Relaxed point defects in Si (Fd-3m)

Each is one defect in a periodic cell, named by the atoms that it adds and removes. Nearby atoms may have rearranged, and its site needn't be the most stable one. Unless it was free, the lattice is the bulk crystal's, which may come from another functional.

Cd in place of one Si atom (CdSi127, charge -2), relaxed in r2SCAN:
128
Lattice="10.8886 -10.8886 0 10.8886 0 10.8886 0 -10.8886 10.8886" pbc="T T T"
Si 7.472 -6.11 2.031
Si 4.779 -3.418 2.031
Si 10.144 -8.78 2.099
Si 2.109 -0.745 2.099
Si 11.601 -12.939 3.411
Si 8.839 -10.176 3.411
Si 6.128 -7.485 3.408
Si 3.404 -4.761 3.408
Si 10.215 -11.562 4.74
Si 12.925 -8.852 4.742
Si 7.476 -8.86 4.773
Si 4.761 -6.128 4.765
Si 10.221 -6.113 4.774
Si 2.03 -3.413 4.773
Si 7.489 -3.4 4.765
Si 4.775 -0.668 4.774
Si 11.574 -15.652 6.126
Si 8.856 -12.921 6.114
Si 14.294 -12.933 6.123
Si 6.125 -10.202 6.126
Si 11.569 -10.208 6.118
Si 3.402 -7.487 6.134
Si 8.844 -7.484 6.123
Si 6.124 -4.765 6.129
Si 10.207 -14.289 7.48
Si 7.488 -11.57 7.479
Si 12.931 -11.569 7.48
Si 4.771 -8.862 7.477
Si 10.209 -8.847 7.48
Si 15.652 -8.845 7.481
Si 2.028 -6.116 7.477
Si 7.487 -6.127 7.491
Si 12.933 -6.126 7.481
Si 4.762 -3.401 7.491
Si 10.222 -3.413 7.476
Si 7.477 -0.667 7.476
Si 11.597 -18.365 8.839
Si 8.854 -15.656 8.849
Si 6.121 -12.924 8.849
Si 11.572 -12.931 8.847
Si 17.02 -12.932 8.85
Si 3.412 -10.182 8.84
Si 8.846 -10.206 8.847
Si 14.293 -10.21 8.847
Si 6.117 -7.486 8.85
Si 11.567 -7.485 8.847
Si 8.846 -4.758 8.85
Si 14.292 -15.66 8.85
Si 2.1 -8.789 10.146
Si 10.15 -0.738 10.143
Si 10.208 -17.028 10.208
Si 7.487 -14.29 10.2
Si 12.929 -14.296 10.207
Si 4.749 -11.569 10.208
Si 10.208 -11.569 10.204
Si 15.658 -11.567 10.207
Si 7.481 -8.849 10.207
Si 12.932 -8.846 10.203
Si 18.391 -8.846 10.208
Si 4.77 -6.119 10.224
Si 10.21 -6.12 10.207
Si 15.653 -6.125 10.2
Si 7.48 -3.409 10.223
Si 12.931 -3.387 10.208
Si 14.295 -18.371 11.542
Si 19.733 -12.934 11.54
Cd 11.569 -21.097 11.574
Si 8.83 -18.357 11.6
Si 6.125 -15.653 11.566
Si 11.566 -15.659 11.57
Si 17.014 -15.652 11.559
Si 3.421 -12.947 11.6
Si 8.847 -12.93 11.57
Si 14.292 -12.93 11.567
Si 6.118 -10.211 11.57
Si 11.569 -10.208 11.568
Si 17.021 -10.205 11.569
Si 8.847 -7.485 11.567
Si 14.292 -7.485 11.57
Si 11.573 -4.757 11.569
Si 12.924 -17.031 12.923
Si 10.207 -14.293 12.929
Si 15.656 -14.292 12.927
Si 7.483 -11.57 12.929
Si 12.932 -11.569 12.928
Si 18.396 -11.561 12.921
Si 4.745 -8.854 12.923
Si 10.208 -8.846 12.928
Si 15.656 -8.845 12.929
Si 7.485 -6.122 12.927
Si 12.932 -6.122 12.928
Si 10.217 -3.382 12.922
Si 14.302 -21.127 14.302
Si 11.539 -18.364 14.302
Si 17.007 -18.382 14.28
Si 8.846 -15.654 14.297
Si 14.284 -15.658 14.281
Si 19.745 -15.644 14.28
Si 6.122 -12.931 14.296
Si 11.567 -12.93 14.292
Si 17.022 -12.921 14.28
Si 8.847 -10.21 14.292
Si 14.292 -10.206 14.292
Si 11.571 -7.485 14.292
Si 15.65 -17.015 15.643
Si 12.933 -14.293 15.649
Si 18.379 -14.287 15.643
Si 15.657 -11.57 15.649
Si 7.484 -8.845 15.649
Si 10.207 -6.121 15.649
Si 10.209 -11.568 15.655
Si 12.93 -8.847 15.655
Si 17.013 -21.1 17.015
Si 14.285 -18.382 17.003
Si 19.742 -18.38 17.016
Si 11.566 -15.653 17.015
Si 17.014 -15.651 17.006
Si 8.847 -12.93 17.022
Si 14.286 -12.923 17.016
Si 11.569 -10.208 17.021
Si 18.376 -17.013 18.369
Si 15.653 -14.29 18.369
Si 12.928 -11.567 18.388
Si 10.21 -8.849 18.388
Si 19.725 -21.124 19.726
Si 17.019 -18.38 19.737
Si 14.286 -15.647 19.738
Si 11.541 -12.942 19.725

Cd in place of one Si atom (CdSi127), relaxed in r2SCAN:
128
Lattice="10.8886 -10.8886 0 10.8886 0 10.8886 0 -10.8886 10.8886" pbc="T T T"
Si 7.502 -6.142 2.04
Si 4.749 -3.385 2.04
Si 10.153 -8.8 2.216
Si 2.099 -0.723 2.217
Si 11.548 -12.95 3.434
Si 8.819 -10.232 3.438
Si 6.129 -7.496 3.394
Si 3.393 -4.758 3.394
Si 4.768 -6.12 4.748
Si 7.482 -3.408 4.747
Si 10.2 -11.578 4.796
Si 7.472 -8.85 4.781
Si 12.943 -8.835 4.798
Si 10.212 -6.112 4.779
Si 2.038 -3.414 4.779
Si 4.781 -0.677 4.782
Si 11.565 -15.649 6.123
Si 8.838 -12.94 6.147
Si 14.289 -12.927 6.124
Si 6.128 -10.213 6.123
Si 11.57 -10.207 6.135
Si 3.408 -7.481 6.109
Si 8.851 -7.489 6.124
Si 6.125 -4.764 6.117
Si 10.208 -14.299 7.497
Si 7.479 -11.569 7.496
Si 12.932 -11.568 7.493
Si 4.78 -8.844 7.458
Si 10.209 -8.845 7.493
Si 15.662 -8.844 7.497
Si 2.045 -6.112 7.46
Si 7.487 -6.125 7.483
Si 12.933 -6.114 7.498
Si 4.763 -3.402 7.483
Si 10.205 -3.415 7.46
Si 7.47 -0.684 7.457
Si 11.603 -18.36 8.813
Si 14.294 -15.656 8.842
Si 17.016 -12.933 8.841
Si 3.422 -10.174 8.808
Si 6.122 -7.483 8.841
Si 8.844 -4.76 8.842
Si 8.852 -15.665 8.86
Si 6.114 -12.925 8.859
Si 11.572 -12.934 8.852
Si 8.844 -10.206 8.852
Si 14.296 -10.208 8.852
Si 11.569 -7.48 8.852
Si 2.135 -8.762 10.134
Si 10.115 -0.761 10.134
Si 10.237 -17.03 10.203
Si 7.489 -14.289 10.207
Si 12.936 -14.295 10.206
Si 10.21 -11.567 10.207
Si 15.657 -11.573 10.206
Si 4.751 -11.54 10.201
Si 18.39 -8.874 10.201
Si 7.484 -8.841 10.206
Si 12.93 -8.847 10.207
Si 4.781 -6.109 10.211
Si 10.205 -6.119 10.206
Si 15.651 -6.125 10.207
Si 7.47 -3.418 10.21
Si 12.903 -3.382 10.204
Cd 11.572 -21.098 11.488
Si 14.318 -18.351 11.54
Si 19.711 -12.952 11.539
Si 8.891 -18.42 11.551
Si 6.126 -15.652 11.558
Si 11.576 -15.657 11.569
Si 17.014 -15.651 11.559
Si 3.361 -12.883 11.553
Si 8.849 -12.929 11.57
Si 14.295 -12.934 11.568
Si 6.123 -10.2 11.57
Si 11.57 -10.207 11.57
Si 17.017 -10.214 11.569
Si 8.845 -7.481 11.568
Si 14.29 -7.486 11.57
Si 11.564 -4.758 11.57
Si 12.944 -17.018 12.918
Si 10.215 -14.291 12.922
Si 15.657 -14.294 12.927
Si 7.487 -11.563 12.923
Si 12.933 -11.572 12.926
Si 18.377 -11.581 12.919
Si 15.652 -8.852 12.923
Si 4.764 -8.832 12.92
Si 10.206 -8.843 12.926
Si 7.485 -6.119 12.927
Si 12.925 -6.123 12.923
Si 10.198 -3.395 12.918
Si 14.324 -21.071 14.329
Si 11.594 -18.352 14.323
Si 17.015 -18.37 14.291
Si 8.858 -15.658 14.281
Si 14.293 -15.654 14.29
Si 19.737 -15.647 14.29
Si 6.122 -12.92 14.282
Si 11.571 -12.93 14.289
Si 17.015 -12.931 14.29
Si 8.848 -10.206 14.289
Si 14.292 -10.209 14.289
Si 11.568 -7.485 14.29
Si 12.934 -14.289 15.649
Si 10.208 -11.569 15.647
Si 15.653 -11.571 15.65
Si 7.489 -8.843 15.65
Si 12.93 -8.847 15.646
Si 10.207 -6.123 15.649
Si 15.656 -17.01 15.655
Si 18.374 -14.292 15.655
Si 17.012 -21.089 17.011
Si 14.304 -18.361 17.037
Si 19.743 -18.379 17.017
Si 11.576 -15.655 17.011
Si 17.014 -15.651 17.022
Si 8.841 -12.936 16.996
Si 14.286 -12.923 17.017
Si 11.569 -10.208 17.008
Si 18.38 -17.017 18.377
Si 15.649 -14.285 18.377
Si 12.924 -11.561 18.381
Si 10.215 -8.853 18.381
Si 19.715 -21.13 19.693
Si 17.027 -18.377 19.748
Si 14.288 -15.636 19.749
Si 11.535 -12.944 19.699

Cd in place of one Si atom (CdSi127, charge -1, atomic moments summing to 0.5 μB), relaxed in r2SCAN:
128
Lattice="10.8886 -10.8886 0 10.8886 0 10.8886 0 -10.8886 10.8886" pbc="T T T"
Si 7.492 -6.131 2.035
Si 4.758 -3.396 2.036
Si 10.149 -8.789 2.17
Si 2.102 -0.734 2.171
Si 11.57 -12.95 3.43
Si 8.825 -10.208 3.431
Si 6.126 -7.49 3.399
Si 3.398 -4.762 3.399
Si 10.205 -11.572 4.771
Si 7.473 -8.852 4.775
Si 12.936 -8.842 4.774
Si 4.762 -6.127 4.757
Si 10.213 -6.111 4.775
Si 2.037 -3.415 4.775
Si 7.488 -3.401 4.757
Si 4.778 -0.675 4.776
Si 11.576 -15.651 6.123
Si 8.845 -12.932 6.133
Si 14.292 -12.93 6.124
Si 6.126 -10.201 6.123
Si 11.569 -10.208 6.126
Si 3.4 -7.489 6.118
Si 8.846 -7.485 6.124
Si 6.124 -4.764 6.12
Si 10.209 -14.299 7.485
Si 7.479 -11.568 7.484
Si 12.931 -11.568 7.485
Si 4.775 -8.851 7.467
Si 10.209 -8.846 7.485
Si 15.661 -8.846 7.485
Si 2.038 -6.114 7.467
Si 7.486 -6.125 7.488
Si 12.931 -6.115 7.486
Si 4.763 -3.402 7.488
Si 10.211 -3.414 7.466
Si 7.473 -0.677 7.465
Si 11.6 -18.359 8.821
Si 14.289 -15.655 8.847
Si 11.569 -12.932 8.845
Si 17.015 -12.929 8.847
Si 3.42 -10.178 8.82
Si 8.845 -10.208 8.845
Si 14.294 -10.206 8.845
Si 6.122 -7.488 8.846
Si 11.571 -7.483 8.845
Si 8.848 -4.762 8.847
Si 8.852 -15.66 8.854
Si 6.118 -12.926 8.854
Si 2.125 -8.767 10.131
Si 10.125 -0.758 10.131
Si 10.223 -17.029 10.202
Si 7.484 -14.293 10.205
Si 12.93 -14.291 10.208
Si 4.75 -11.554 10.202
Si 10.207 -11.57 10.206
Si 15.652 -11.567 10.207
Si 18.389 -8.862 10.201
Si 7.486 -8.847 10.208
Si 12.932 -8.845 10.206
Si 4.777 -6.112 10.211
Si 10.21 -6.124 10.208
Si 15.655 -6.121 10.205
Si 7.473 -3.416 10.211
Si 12.915 -3.385 10.203
Cd 11.57 -21.097 11.521
Si 14.312 -18.354 11.538
Si 19.715 -12.949 11.537
Si 8.864 -18.393 11.571
Si 6.125 -15.652 11.571
Si 11.573 -15.66 11.568
Si 17.013 -15.652 11.552
Si 3.385 -12.911 11.572
Si 8.845 -12.932 11.569
Si 14.295 -12.933 11.571
Si 6.118 -10.205 11.568
Si 11.569 -10.208 11.569
Si 17.02 -10.211 11.568
Si 8.844 -7.482 11.571
Si 14.294 -7.483 11.568
Si 11.566 -4.756 11.568
Si 12.935 -17.025 12.92
Si 10.213 -14.294 12.922
Si 15.66 -14.297 12.926
Si 7.484 -11.565 12.922
Si 12.931 -11.57 12.928
Si 18.387 -11.573 12.919
Si 4.754 -8.841 12.92
Si 10.207 -8.845 12.928
Si 15.654 -8.85 12.922
Si 7.481 -6.116 12.926
Si 12.927 -6.122 12.922
Si 10.205 -3.388 12.919
Si 14.316 -21.095 14.321
Si 11.571 -18.353 14.32
Si 17.011 -18.376 14.285
Si 8.851 -15.654 14.287
Si 14.289 -15.656 14.285
Si 19.74 -15.646 14.285
Si 6.124 -12.926 14.288
Si 11.57 -12.934 14.29
Si 17.018 -12.926 14.285
Si 8.843 -10.207 14.29
Si 14.295 -10.208 14.29
Si 11.568 -7.482 14.29
Si 15.653 -17.013 15.65
Si 18.376 -14.289 15.649
Si 10.213 -11.564 15.646
Si 12.925 -8.851 15.646
Si 12.932 -14.294 15.651
Si 15.657 -11.569 15.652
Si 7.483 -8.845 15.651
Si 10.208 -6.12 15.652
Si 17.013 -21.101 17.012
Si 14.295 -18.37 17.023
Si 19.741 -18.378 17.016
Si 11.564 -15.653 17.012
Si 17.014 -15.651 17.013
Si 8.849 -12.928 17.005
Si 14.287 -12.925 17.016
Si 11.569 -10.208 17.018
Si 18.377 -17.014 18.373
Si 15.651 -14.289 18.373
Si 12.927 -11.566 18.384
Si 10.211 -8.85 18.384
Si 19.717 -21.128 19.706
Si 17.022 -18.378 19.743
Si 14.287 -15.642 19.743
Si 11.537 -12.946 19.708

Cd in place of one Si atom (CdSi127, charge +1, atomic moments summing to 0.4 μB), relaxed in r2SCAN:
128
Lattice="10.8886 -10.8886 0 10.8886 0 10.8886 0 -10.8886 10.8886" pbc="T T T"
Si 7.488 -6.124 2.05
Si 4.766 -3.401 2.05
Si 10.096 -8.759 2.186
Si 2.138 -0.786 2.187
Si 11.542 -12.954 3.42
Si 8.818 -10.236 3.424
Si 6.125 -7.492 3.393
Si 3.397 -4.763 3.392
Si 10.205 -11.572 4.788
Si 7.47 -8.845 4.777
Si 12.933 -8.845 4.785
Si 4.763 -6.126 4.757
Si 10.207 -6.111 4.772
Si 2.044 -3.418 4.776
Si 7.49 -3.399 4.758
Si 4.779 -0.682 4.773
Si 11.566 -15.651 6.121
Si 8.842 -12.936 6.136
Si 14.292 -12.929 6.114
Si 6.127 -10.211 6.121
Si 11.569 -10.208 6.134
Si 3.404 -7.486 6.117
Si 8.848 -7.486 6.114
Si 6.127 -4.762 6.109
Si 10.212 -14.294 7.488
Si 7.485 -11.565 7.487
Si 12.935 -11.573 7.486
Si 4.784 -8.842 7.466
Si 10.205 -8.842 7.486
Si 15.655 -8.848 7.488
Si 2.048 -6.11 7.468
Si 7.487 -6.122 7.481
Si 12.93 -6.122 7.488
Si 4.767 -3.403 7.481
Si 10.204 -3.41 7.473
Si 7.475 -0.684 7.471
Si 11.595 -18.355 8.825
Si 8.851 -15.654 8.847
Si 14.296 -15.652 8.841
Si 6.126 -12.927 8.847
Si 11.571 -12.929 8.845
Si 17.016 -12.932 8.842
Si 3.428 -10.181 8.82
Si 8.848 -10.206 8.844
Si 14.292 -10.209 8.844
Si 6.126 -7.481 8.841
Si 11.569 -7.485 8.845
Si 8.846 -4.761 8.843
Si 2.167 -8.73 10.146
Si 10.233 -17.008 10.201
Si 7.493 -14.285 10.206
Si 12.938 -14.287 10.201
Si 10.211 -11.567 10.204
Si 15.65 -11.574 10.201
Si 4.773 -11.544 10.2
Si 18.365 -8.864 10.203
Si 7.491 -8.839 10.201
Si 12.93 -8.847 10.204
Si 4.794 -6.095 10.206
Si 10.204 -6.126 10.202
Si 15.649 -6.128 10.207
Si 7.46 -3.428 10.208
Si 12.915 -3.41 10.205
Si 10.075 -0.806 10.154
Cd 11.58 -21.086 11.488
Si 8.856 -18.381 11.532
Si 6.127 -15.651 11.547
Si 3.399 -12.92 11.532
Si 14.343 -18.325 11.555
Si 17.015 -15.651 11.565
Si 11.576 -15.642 11.567
Si 19.684 -12.98 11.571
Si 8.852 -12.926 11.567
Si 14.294 -12.931 11.569
Si 6.137 -10.2 11.567
Si 11.57 -10.207 11.566
Si 17.002 -10.214 11.568
Si 8.847 -7.483 11.569
Si 14.289 -7.488 11.567
Si 11.564 -4.773 11.568
Si 12.944 -17 12.917
Si 10.215 -14.284 12.925
Si 15.655 -14.294 12.927
Si 7.495 -11.563 12.925
Si 12.932 -11.568 12.927
Si 18.354 -11.58 12.926
Si 4.781 -8.832 12.918
Si 10.21 -8.845 12.927
Si 15.647 -8.849 12.927
Si 7.485 -6.122 12.927
Si 12.928 -6.129 12.927
Si 10.198 -3.42 12.925
Si 14.313 -21.068 14.3
Si 11.598 -18.359 14.297
Si 17.021 -18.37 14.296
Si 19.732 -15.66 14.298
Si 8.857 -15.648 14.28
Si 14.295 -15.647 14.295
Si 6.13 -12.921 14.28
Si 11.573 -12.927 14.29
Si 17.004 -12.935 14.298
Si 8.851 -10.204 14.29
Si 14.291 -10.21 14.29
Si 11.568 -7.486 14.29
Si 10.212 -11.566 15.647
Si 12.931 -8.846 15.647
Si 15.655 -17.01 15.655
Si 12.932 -14.285 15.654
Si 18.374 -14.292 15.655
Si 15.649 -11.567 15.657
Si 7.493 -8.846 15.655
Si 10.21 -6.129 15.657
Si 17.014 -21.089 17.009
Si 14.298 -18.368 17.021
Si 19.741 -18.378 17.022
Si 11.579 -15.652 17.009
Si 17.015 -15.651 17.017
Si 8.851 -12.926 17.005
Si 14.288 -12.925 17.021
Si 11.571 -10.207 17.007
Si 18.378 -17.013 18.378
Si 15.653 -14.288 18.378
Si 12.928 -11.554 18.383
Si 10.223 -8.851 18.384
Si 19.722 -21.106 19.717
Si 17.014 -18.374 19.734
Si 14.292 -15.65 19.734
Si 11.562 -12.938 19.721

Cd in place of one Si atom (CdSi127, charge +2), relaxed in r2SCAN:
128
Lattice="10.8886 -10.8886 0 10.8886 0 10.8886 0 -10.8886 10.8886" pbc="T T T"
Si 7.471 -6.107 2.057
Si 4.782 -3.417 2.057
Si 10.062 -8.721 2.165
Si 2.173 -0.82 2.164
Si 11.535 -12.948 3.401
Si 8.824 -10.241 3.404
Si 6.12 -7.491 3.391
Si 3.398 -4.769 3.39
Si 10.209 -11.567 4.78
Si 7.47 -8.839 4.771
Si 12.929 -8.849 4.778
Si 4.762 -6.127 4.762
Si 10.199 -6.11 4.765
Si 2.05 -3.418 4.77
Si 7.491 -3.398 4.761
Si 4.779 -0.688 4.766
Si 11.56 -15.652 6.121
Si 8.843 -12.934 6.128
Si 14.287 -12.924 6.11
Si 6.127 -10.215 6.12
Si 11.569 -10.208 6.13
Si 3.403 -7.487 6.123
Si 8.853 -7.49 6.11
Si 6.127 -4.761 6.109
Si 10.214 -14.288 7.484
Si 7.491 -11.564 7.484
Si 12.934 -11.571 7.484
Si 4.786 -8.836 7.473
Si 10.207 -8.843 7.484
Si 15.648 -8.849 7.484
Si 2.054 -6.107 7.475
Si 7.487 -6.123 7.476
Si 12.928 -6.128 7.485
Si 4.764 -3.402 7.476
Si 10.195 -3.413 7.479
Si 7.47 -0.692 7.477
Si 11.583 -18.356 8.843
Si 8.85 -15.646 8.84
Si 14.295 -15.646 8.845
Si 6.133 -12.928 8.84
Si 11.571 -12.927 8.842
Si 17.01 -12.932 8.846
Si 3.427 -10.192 8.838
Si 8.851 -10.206 8.842
Si 14.289 -10.208 8.842
Si 6.131 -7.481 8.844
Si 11.569 -7.488 8.843
Si 8.845 -4.766 8.847
Si 10.226 -16.991 10.204
Si 7.499 -14.28 10.205
Si 12.938 -14.281 10.201
Si 4.789 -11.551 10.203
Si 10.213 -11.564 10.203
Si 15.644 -11.574 10.201
Si 18.349 -8.858 10.206
Si 7.498 -8.838 10.2
Si 12.929 -8.849 10.203
Si 2.198 -8.699 10.165
Si 4.806 -6.084 10.201
Si 10.204 -6.132 10.201
Si 15.644 -6.133 10.206
Si 7.446 -3.441 10.202
Si 12.92 -3.426 10.207
Si 10.043 -0.839 10.172
Cd 11.576 -21.086 11.472
Si 8.827 -18.352 11.523
Si 6.127 -15.65 11.532
Si 3.427 -12.948 11.522
Si 14.363 -18.304 11.576
Si 17.014 -15.652 11.578
Si 11.576 -15.632 11.567
Si 19.663 -13.002 11.592
Si 8.856 -12.922 11.566
Si 14.291 -12.927 11.57
Si 6.147 -10.2 11.567
Si 11.571 -10.207 11.566
Si 16.993 -10.213 11.568
Si 8.851 -7.486 11.57
Si 14.286 -7.491 11.567
Si 11.565 -4.783 11.569
Si 12.946 -16.982 12.919
Si 10.216 -14.276 12.927
Si 15.65 -14.29 12.929
Si 7.502 -11.561 12.927
Si 12.93 -11.566 12.929
Si 18.336 -11.582 12.928
Si 15.64 -8.85 12.93
Si 4.798 -8.83 12.921
Si 10.212 -8.847 12.929
Si 7.488 -6.127 12.928
Si 12.927 -6.136 12.929
Si 10.195 -3.438 12.927
Si 14.307 -21.06 14.281
Si 11.606 -18.363 14.279
Si 17.028 -18.367 14.305
Si 19.728 -15.668 14.306
Si 8.857 -15.641 14.276
Si 14.298 -15.64 14.304
Si 6.136 -12.92 14.276
Si 11.573 -12.923 14.293
Si 16.996 -12.939 14.306
Si 8.855 -10.203 14.293
Si 14.287 -10.21 14.294
Si 11.568 -7.49 14.294
Si 15.656 -17.009 15.656
Si 12.932 -14.278 15.658
Si 18.373 -14.293 15.656
Si 10.213 -11.564 15.652
Si 15.643 -11.566 15.661
Si 7.499 -8.846 15.658
Si 12.932 -8.845 15.653
Si 10.21 -6.135 15.66
Si 17.014 -21.083 17.008
Si 14.296 -18.369 17.014
Si 19.741 -18.378 17.03
Si 11.584 -15.65 17.009
Si 17.015 -15.651 17.019
Si 8.853 -12.923 17.009
Si 14.288 -12.925 17.03
Si 11.571 -10.206 17.011
Si 18.377 -17.013 18.38
Si 15.654 -14.289 18.38
Si 12.924 -11.551 18.39
Si 10.225 -8.855 18.39
Si 19.723 -21.097 19.735
Si 17.007 -18.373 19.727
Si 14.293 -15.658 19.728
Si 11.572 -12.937 19.739
